Relaxed structures: P63/mmc BN(0001) on F-43m SiC(100)

10 cells of BN(0001) on 6 of SiC(100), with [1-100] along [001]; the film is strained by +4.3% and +0.4% in the plane and +0.5% along its normal. The learned potential PET-MAD placed the film on the substrate, for up to three pairs of terminations. DFT then relaxed up to 6 Å on each side of the interface, with the rest of the substrate held and the rest of the film rigid, and the same atoms of each slab alone.

The interface (60 B, 54 C, 60 N and 54 Si atoms), relaxed in r2SCAN+rVV10:
228
Lattice="3.0762 3.0762 0 -9.2285 9.2285 0 0 0 51.84" pbc="T T F"
C -1.539 3.111 6.765
C -4.616 6.187 6.765
C -7.692 9.264 6.765
Si -2.813 3.08 7.924
Si -0.267 3.081 7.923
Si -5.89 6.156 7.924
Si -3.343 6.157 7.923
Si -8.966 9.232 7.924
Si -6.419 9.233 7.923
C -0.004 1.541 8.973
C -3.08 4.617 8.973
C 0.003 4.617 8.973
C -6.156 7.693 8.973
C -3.073 7.693 8.973
C -6.149 10.769 8.973
Si 1.538 1.551 10.072
Si -1.538 4.627 10.072
Si 1.539 4.606 10.074
Si -4.614 7.704 10.072
Si -1.537 7.682 10.074
Si -4.614 10.758 10.074
C -1.54 3.078 11.146
C -4.616 6.154 11.146
C -7.692 9.23 11.146
C 1.538 3.078 11.152
C -1.538 6.154 11.152
C -4.614 9.23 11.152
Si 0 0 12.243
Si -3.076 3.077 12.243
Si -0.002 3.076 12.242
Si -6.152 6.153 12.243
Si -3.078 6.153 12.242
Si -6.154 9.229 12.242
C 0 1.538 13.322
C -3.076 4.614 13.322
C 0 4.614 13.322
C -6.152 7.69 13.322
C -3.076 7.69 13.322
C -6.152 10.767 13.322
Si -1.538 1.538 14.409
Si 1.538 1.538 14.409
Si -4.614 4.614 14.409
Si -1.538 4.614 14.409
Si -7.69 7.69 14.409
Si -4.614 7.69 14.409
C -1.538 3.076 15.497
C 1.538 3.076 15.497
C -4.614 6.152 15.497
C -1.538 6.152 15.497
C -7.69 9.229 15.497
C -4.614 9.229 15.497
Si 0 0 16.584
Si -3.076 3.076 16.584
Si 0 3.076 16.584
Si -6.152 6.152 16.584
Si -3.076 6.152 16.584
Si -6.152 9.229 16.584
C 0 1.538 17.672
C -3.076 4.614 17.672
C 0 4.614 17.672
C -6.152 7.69 17.672
C -3.076 7.69 17.672
C -6.152 10.767 17.672
Si -1.538 1.538 18.76
Si 1.538 1.538 18.76
Si -4.614 4.614 18.76
Si -1.538 4.614 18.76
Si -7.69 7.69 18.76
Si -4.614 7.69 18.76
C -1.538 3.076 19.847
C 1.538 3.076 19.847
C -4.614 6.152 19.847
C -1.538 6.152 19.847
C -7.69 9.229 19.847
C -4.614 9.229 19.847
Si -0.003 0.008 20.92
Si -0.006 3.091 20.935
Si -6.146 9.227 20.92
Si -3.067 9.218 20.935
Si -3.082 3.085 20.955
Si -3.07 6.149 20.961
C -0.017 1.55 21.996
C -0.008 4.625 22.049
C -6.119 7.681 21.995
C -6.146 10.768 21.981
C -3.072 4.616 22.078
C -3.063 7.693 22.057
Si 1.521 1.527 23.04
Si -7.656 7.681 23.04
Si -1.526 1.532 23.118
Si -4.618 7.693 23.137
Si -4.607 4.621 23.18
Si -1.535 4.601 23.178
C 1.551 3.05 24.127
C -7.673 9.211 24.066
C -4.614 9.254 24.177
C -1.498 3.03 24.272
C -4.631 6.186 24.296
C -1.529 6.153 24.271
Si -6.115 12.064 25.121
Si -6.193 9.484 25.176
Si 0.11 3.03 25.32
Si 0.02 6.046 25.348
Si -3.157 9.262 25.345
Si -3.062 6.236 25.382
C 0.148 1.224 26.306
C -6.574 8.019 26.373
C -3.188 4.58 26.475
B -7.678 8.468 27.546
N -8.118 10.004 27.601
B -0.459 1.208 27.746
B -4.072 4.827 27.808
N -2.555 4.437 28.006
N -6.206 8.102 27.952
N -5.67 10.575 28.008
B -7.096 11.028 27.953
N 1.662 3.181 28.111
B -5.206 9.194 28.124
B 0.258 3.614 28.226
B -1.543 5.5 28.23
N -4.444 6.277 28.15
B -5.823 6.649 28.193
N -2.008 6.875 28.212
B -3.415 7.292 28.2
N -0.783 2.618 28.266
B -2.165 2.987 28.261
N -0.142 5.069 28.327
N -3.814 8.747 28.265
N -0.147 1.146 31.39
B -0.566 2.574 31.398
N -1.999 2.989 31.416
B 1.898 3.191 31.38
N 0.467 3.604 31.407
B -2.415 4.417 31.419
N -3.845 4.829 31.404
B 0.048 5.032 31.411
N -1.384 5.448 31.413
B -4.26 6.258 31.389
N -5.69 6.679 31.374
B -1.803 6.877 31.398
N -3.234 7.294 31.393
B -6.108 8.109 31.38
N -7.535 8.527 31.366
B -3.645 8.723 31.38
N -5.075 9.139 31.371
B -7.949 9.959 31.376
B -5.489 10.571 31.366
N -6.916 10.988 31.374
B -0.196 1.085 34.653
N -0.612 2.514 34.653
B -2.042 2.931 34.653
N 1.849 3.13 34.653
B 0.419 3.546 34.653
N -2.457 4.36 34.653
B -3.887 4.777 34.653
N 0.004 4.975 34.653
B -1.426 5.392 34.653
N -4.303 6.206 34.653
B -5.733 6.622 34.653
N -1.842 6.821 34.653
B -3.272 7.238 34.653
N -6.149 8.052 34.653
B -7.579 8.468 34.653
N -3.688 8.667 34.653
B -5.118 9.083 34.653
N -7.994 9.897 34.653
N -5.533 10.512 34.653
B -6.963 10.929 34.653
N -0.194 1.088 37.904
B -0.61 2.518 37.904
N -2.04 2.934 37.904
B 1.851 3.133 37.904
N 0.421 3.549 37.904
B -2.455 4.364 37.904
N -3.885 4.78 37.904
B 0.006 4.979 37.904
N -1.424 5.395 37.904
B -4.301 6.209 37.904
N -5.731 6.625 37.904
B -1.84 6.824 37.904
N -3.27 7.241 37.904
B -6.147 8.055 37.904
N -7.577 8.471 37.904
B -3.686 8.67 37.904
N -5.116 9.086 37.904
B -7.992 9.901 37.904
B -5.531 10.516 37.904
N -6.961 10.932 37.904
B -0.201 1.072 41.298
N -0.617 2.501 41.298
B -2.047 2.917 41.298
N 1.844 3.116 41.298
B 0.414 3.533 41.298
N -2.463 4.346 41.298
B -3.893 4.763 41.298
N -0.002 4.962 41.298
B -1.432 5.378 41.298
N -4.309 6.192 41.298
B -5.738 6.609 41.298
N -1.848 6.808 41.298
B -3.277 7.224 41.298
N -6.154 8.038 41.298
B -7.584 8.455 41.298
N -3.693 8.653 41.298
B -5.123 9.07 41.298
N -8 9.884 41.298
N -5.539 10.499 41.298
B -6.969 10.916 41.298
N -0.177 1.091 44.663
B -0.592 2.521 44.661
N -2.023 2.937 44.663
B 1.869 3.136 44.661
N 0.438 3.552 44.663
B -2.438 4.367 44.661
N -3.868 4.783 44.663
B 0.023 4.982 44.661
N -1.408 5.398 44.663
B -4.284 6.212 44.661
N -5.714 6.628 44.663
B -1.823 6.828 44.661
N -3.253 7.244 44.663
B -6.129 8.058 44.661
N -7.56 8.474 44.663
B -3.668 8.673 44.661
N -5.099 9.089 44.663
B -7.975 9.904 44.661
B -5.514 10.519 44.661
N -6.945 10.935 44.663

The strained slab of P63/mmc BN(0001) alone (60 B and 60 N atoms), relaxed in r2SCAN+rVV10:
120
Lattice="3.0762 3.0762 0 -9.2285 9.2285 0 0 0 30.24" pbc="T T F"
B 0.059 1.042 6.732
N -0.357 2.472 6.732
B -1.787 2.888 6.734
N 2.103 3.087 6.732
B 0.674 3.503 6.734
N -2.203 4.318 6.732
B -3.633 4.734 6.734
N 0.258 4.933 6.732
B -1.172 5.349 6.734
N -4.049 6.164 6.732
B -5.478 6.58 6.733
N -1.588 6.779 6.732
B -3.018 7.195 6.734
N -5.894 8.01 6.732
B -7.324 8.425 6.734
N -3.434 8.625 6.732
B -4.863 9.041 6.734
N -7.74 9.855 6.732
N -5.279 10.47 6.732
B -6.709 10.886 6.734
N 0.065 1.055 10.103
B -0.35 2.484 10.104
N -1.78 2.901 10.104
B 2.11 3.099 10.104
N 0.68 3.516 10.104
B -2.196 4.33 10.104
N -3.626 4.746 10.103
B 0.265 4.945 10.104
N -1.165 5.361 10.104
B -4.042 6.175 10.104
N -5.472 6.592 10.104
B -1.581 6.791 10.102
N -3.011 7.207 10.104
B -5.887 8.021 10.104
N -7.317 8.438 10.104
B -3.427 8.636 10.104
N -4.856 9.053 10.104
B -7.734 9.867 10.104
B -5.272 10.483 10.104
N -6.703 10.898 10.104
B 0.055 1.051 13.498
N -0.361 2.48 13.498
B -1.791 2.897 13.498
N 2.1 3.095 13.498
B 0.67 3.512 13.498
N -2.206 4.326 13.498
B -3.636 4.742 13.498
N 0.255 4.941 13.498
B -1.175 5.357 13.498
N -4.052 6.171 13.498
B -5.482 6.588 13.498
N -1.591 6.787 13.498
B -3.021 7.203 13.498
N -5.898 8.017 13.498
B -7.328 8.434 13.498
N -3.437 8.632 13.498
B -4.867 9.049 13.498
N -7.743 9.863 13.498
N -5.282 10.478 13.498
B -6.712 10.895 13.498
N 0.057 1.054 16.749
B -0.359 2.483 16.749
N -1.789 2.9 16.749
B 2.102 3.099 16.749
N 0.672 3.515 16.749
B -2.204 4.329 16.749
N -3.634 4.745 16.749
B 0.256 4.944 16.749
N -1.173 5.361 16.749
B -4.05 6.175 16.749
N -5.48 6.591 16.749
B -1.589 6.79 16.749
N -3.019 7.206 16.749
B -5.896 8.02 16.749
N -7.326 8.437 16.749
B -3.435 8.636 16.749
N -4.865 9.052 16.749
B -7.741 9.866 16.749
B -5.28 10.481 16.749
N -6.71 10.898 16.749
B 0.05 1.037 20.144
N -0.366 2.466 20.144
B -1.796 2.883 20.144
N 2.095 3.082 20.144
B 0.665 3.498 20.144
N -2.212 4.312 20.144
B -3.642 4.729 20.144
N 0.249 4.927 20.144
B -1.181 5.344 20.144
N -4.058 6.158 20.144
B -5.487 6.574 20.144
N -1.597 6.773 20.144
B -3.026 7.19 20.144
N -5.903 8.003 20.144
B -7.333 8.42 20.144
N -3.442 8.619 20.144
B -4.872 9.035 20.144
N -7.749 9.849 20.144
N -5.288 10.464 20.144
B -6.718 10.881 20.144
N 0.074 1.057 23.508
B -0.341 2.487 23.507
N -1.772 2.903 23.508
B 2.119 3.102 23.507
N 0.689 3.518 23.508
B -2.187 4.332 23.507
N -3.618 4.748 23.508
B 0.274 4.947 23.507
N -1.157 5.364 23.508
B -4.033 6.178 23.507
N -5.463 6.594 23.508
B -1.572 6.793 23.507
N -3.002 7.209 23.508
B -5.878 8.024 23.507
N -7.309 8.44 23.508
B -3.418 8.639 23.507
N -4.848 9.055 23.508
B -7.724 9.869 23.507
B -5.263 10.485 23.507
N -6.694 10.901 23.508
